Relaxed surfaces of GaAlSn4Rb2 (P21)

Miller indices refer to the conventional cell with roughly a = 6.5 Å, b = 6.6 Å, c = 11.4 Å, beta = 90.1°. A slab's termination, or an adsorbate's site, needn't be the most stable one. Unless it was free, the lattice is the bulk crystal's, which may come from another functional.

A (001) slab (2 Al, 2 Ga, 4 Rb and 8 Sn atoms), relaxed in r2SCAN with the first 6 atoms held:
16
Lattice="6.5006 0 0 0 6.6035 0 0 0 26.4715" pbc="T T F"
Sn 2.813 2.317 11.759
Sn 0.565 4.314 11.854
Rb 3.661 5.59 12.897
Rb 0.431 1.012 13.743
Sn 3.814 2.296 14.722
Sn 6.091 4.282 14.801
Rb 2.091 2.599 7.991
Sn 3.75 5.597 9.091
Sn 5.651 0.93 9.538
Al 4.944 3.418 10.338
Al 1.535 6.602 10.472
Ga 4.794 0.002 16.077
Ga 1.707 3.187 16.233
Sn 2.407 5.673 16.972
Sn 0.495 1.023 17.501
Rb 5.408 4.089 18.538

A (10-2) slab (6 Al, 6 Ga, 12 Rb and 24 Sn atoms), relaxed in r2SCAN with the first 18 atoms held:
48
Lattice="6.6035 0 0 0 17.3144 0 0 0 28.614" pbc="T T F"
Rb 1.012 3.624 12.09
Rb 4.314 11.037 12.237
Ga 6.579 8.427 13.22
Al 3.325 17.244 13.347
Sn 5.618 15.441 13.461
Sn 4.314 2.479 13.599
Sn 2.296 6.813 13.586
Sn 0.98 10.971 13.586
Rb 2.289 14.053 13.757
Rb 5.59 5.494 14.857
Sn 4.282 8.577 15.028
Sn 5.598 12.734 15.028
Sn 1.012 17.068 15.015
Sn 2.317 4.106 15.153
Al 0.023 2.303 15.267
Ga 3.278 11.12 15.394
Rb 1.012 8.511 16.377
Rb 4.314 15.923 16.524
Rb 4.165 5.638 7.652
Rb 2.248 9.539 8.346
Rb 5.703 0.529 8.482
Sn 2.414 2.118 8.981
Sn 5.606 10.844 8.975
Ga 0.23 3.868 9.227
Sn 0.969 6.402 9.373
Al 3.524 12.629 9.678
Sn 4.286 15.137 10.385
Sn 4.279 3.665 10.716
Sn 5.509 8.027 10.655
Sn 0.945 12.303 10.715
Sn 2.175 17.036 10.838
Al 0.286 15.003 10.939
Ga 3.272 6.317 11.037
Ga 6.574 13.23 17.577
Al 3.588 4.545 17.675
Sn 5.477 2.512 17.776
Sn 4.247 7.244 17.899
Sn 0.977 15.882 17.898
Sn 2.207 11.52 17.959
Sn 0.985 4.411 18.23
Al 0.222 6.919 18.936
Sn 4.27 13.145 19.241
Ga 3.532 15.679 19.387
Sn 5.716 0.114 19.633
Sn 2.304 8.704 19.639
Rb 2.401 1.704 20.132
Rb 5.55 10.008 20.268
Rb 0.863 13.909 20.962

A (10-2) slab (6 Al, 6 Ga, 12 Rb and 24 Sn atoms), relaxed in r2SCAN with the first 18 atoms held:
48
Lattice="6.6035 0 0 0 17.3144 0 0 0 28.614" pbc="T T F"
Rb 1.012 3.624 12.09
Rb 4.314 11.037 12.237
Ga 6.579 8.427 13.22
Al 3.325 17.244 13.347
Sn 5.618 15.441 13.461
Sn 4.314 2.479 13.599
Sn 2.296 6.813 13.586
Sn 0.98 10.971 13.586
Rb 2.289 14.053 13.757
Rb 5.59 5.494 14.857
Sn 4.282 8.577 15.028
Sn 5.598 12.734 15.028
Sn 1.012 17.068 15.015
Sn 2.317 4.106 15.153
Al 0.023 2.303 15.267
Ga 3.278 11.12 15.394
Rb 1.012 8.511 16.377
Rb 4.314 15.923 16.524
Rb 4.114 5.564 7.641
Rb 2.235 9.481 8.412
Rb 5.694 0.488 8.458
Sn 2.398 2.084 8.984
Sn 5.595 10.824 8.979
Ga 0.2 3.814 9.214
Sn 0.937 6.347 9.444
Al 3.492 12.611 9.623
Sn 4.244 15.096 10.311
Sn 4.281 3.64 10.713
Sn 5.493 8.031 10.654
Sn 0.933 12.297 10.716
Sn 2.155 17.002 10.841
Ga 3.279 6.296 11.038
Al 0.235 14.987 10.959
Ga 6.581 13.251 17.577
Al 3.537 4.56 17.655
Sn 5.457 2.545 17.773
Sn 4.235 7.251 17.898
Sn 0.98 15.907 17.901
Sn 2.191 11.516 17.96
Sn 0.942 4.452 18.303
Al 0.19 6.937 18.991
Sn 4.239 13.2 19.17
Ga 3.502 15.733 19.4
Sn 5.699 0.149 19.63
Sn 2.293 8.723 19.635
Rb 2.392 1.745 20.156
Rb 5.537 10.066 20.202
Rb 0.812 13.983 20.973

A (001) slab (4 Al, 4 Ga, 8 Rb and 16 Sn atoms), relaxed in r2SCAN with the first 12 atoms held:
32
Lattice="9.2663 0 0 0.1456 9.2651 0 0 0 27.318" pbc="T T F"
Sn 8.33 4.253 11.759
Sn 3.77 8.886 11.759
Sn 3.47 2.624 11.854
Sn 8.176 7.257 11.854
Rb 6.552 1.313 12.897
Rb 1.992 5.945 12.897
Rb 1.024 0.403 13.743
Rb 5.73 5.036 13.743
Sn 9.018 3.525 14.722
Sn 4.458 8.158 14.722
Sn 2.764 3.296 14.801
Sn 7.47 7.929 14.801
Rb 3.307 0.252 7.881
Sn 6.598 1.228 9.17
Sn 1.994 5.856 9.161
Sn 0.049 1.228 9.587
Sn 4.74 5.867 9.601
Al 1.313 3.479 10.343
Al 6.032 8.102 10.35
Al 5.829 3.553 10.454
Al 1.239 8.163 10.492
Ga 8.119 1.162 16.074
Ga 3.483 5.854 16.092
Ga 3.48 1.023 16.208
Ga 8.261 5.723 16.179
Sn 5.78 2.225 16.925
Sn 1.225 6.814 17.271
Sn 5.833 5.025 17.395
Sn 1.124 0.383 17.603
Rb 6.675 8.267 18.435
Rb 2.996 3.519 18.783
Rb 8.589 3.46 18.88

A (011) slab (4 Al, 4 Ga, 8 Rb and 16 Sn atoms), relaxed in r2SCAN with the first 12 atoms held:
32
Lattice="6.5006 0 0 -0.0149 13.1901 0 0 0 26.0031" pbc="T T F"
Ga 1.729 4.886 11.608
Al 1.518 11.513 11.644
Sn 5.951 0.109 11.754
Sn 6.076 6.602 11.776
Rb 3.646 8.906 11.955
Rb 2.854 1.651 12.337
Rb 6.085 3.398 13.666
Rb 0.416 9.187 14.132
Sn 2.701 4.888 14.288
Sn 2.798 11.557 14.268
Al 4.983 0.081 14.441
Ga 4.772 6.661 14.396
Rb 0.38 5.52 7.9
Rb 0.343 12.334 7.896
Sn 2.698 8.079 8.409
Sn 2.752 1.548 8.474
Al 4.589 9.885 9.076
Ga 4.496 3.304 9.343
Sn 3.697 12.336 10.012
Sn 3.776 5.8 10.057
Sn 0.461 2.568 10.211
Sn 0.523 9.13 10.263
Sn 3.721 2.402 15.813
Sn 3.772 9.044 15.784
Sn 0.439 5.832 16.025
Sn 0.529 12.341 16.022
Al 1.232 1.691 16.687
Ga 1.343 8.265 16.962
Sn 5.958 3.459 17.577
Sn 5.969 10.047 17.647
Rb 3.599 5.914 18.129
Rb 3.672 12.64 18.159

A (013) slab (8 Al, 8 Ga, 16 Rb and 32 Sn atoms), relaxed in r2SCAN with the first 24 atoms held:
64
Lattice="6.5006 0 0 -0.0149 22.8655 0 0 0 29.1021" pbc="T T F"
Ga 4.787 0.034 12.739
Sn 3.814 2.713 12.737
Rb 3.661 6.479 12.8
Al 4.983 11.503 12.771
Sn 3.702 14.126 12.811
Sn 2.813 9.932 13.477
Rb 2.854 17.531 13.461
Sn 2.701 21.31 13.532
Sn 5.951 15.904 13.726
Rb 6.085 19.709 13.739
Sn 6.091 4.394 13.797
Sn 0.439 0.204 14.455
Ga 1.744 2.824 14.51
Rb 0.431 7.811 14.545
Al 1.532 14.302 14.525
Sn 0.565 11.615 14.557
Ga 4.787 5.755 16.036
Sn 3.814 8.435 16.034
Rb 3.661 12.2 16.098
Al 4.983 17.224 16.068
Sn 3.702 19.848 16.109
Rb 2.869 0.387 16.758
Sn 2.716 4.166 16.829
Sn 2.813 15.653 16.775
Rb 0.689 18.942 8.005
Sn 3.718 8.328 9.437
Rb 2.726 0.28 9.836
Al 4.734 5.885 9.806
Sn 3.937 19.751 9.828
Rb 5.871 13.898 9.855
Rb 6.085 2.482 9.987
Rb 2.458 11.657 10.099
Ga 4.498 17.228 10.115
Sn 2.796 3.998 10.21
Sn 2.634 15.364 10.26
Sn 5.983 21.623 10.527
Sn 5.69 9.798 10.759
Sn 0.62 5.795 11.229
Al 1.535 8.487 11.163
Sn 0.471 17.205 11.179
Ga 1.635 19.951 11.217
Rb 5.971 2.557 16.897
Sn 6.12 10.178 17.134
Sn 5.992 21.65 17.109
Rb 6.474 13.845 17.411
Sn 0.485 5.884 17.78
Ga 1.724 8.399 17.802
Sn 0.565 17.311 17.83
Al 1.499 19.851 17.754
Sn 3.722 14.32 19.346
Ga 4.716 11.655 19.366
Al 4.63 0.139 19.537
Sn 3.778 2.86 19.454
Sn 2.389 10.28 19.627
Sn 2.675 21.176 19.873
Sn 0.662 0.172 20.122
Al 1.23 2.803 20.195
Sn 5.869 4.717 20.302
Rb 5.607 8.431 20.296
Sn 5.892 16.168 20.301
Ga 1.271 14.278 20.522
Sn 0.434 11.806 20.926
Rb 2.572 6.098 20.984
Rb 2.654 17.71 21.068
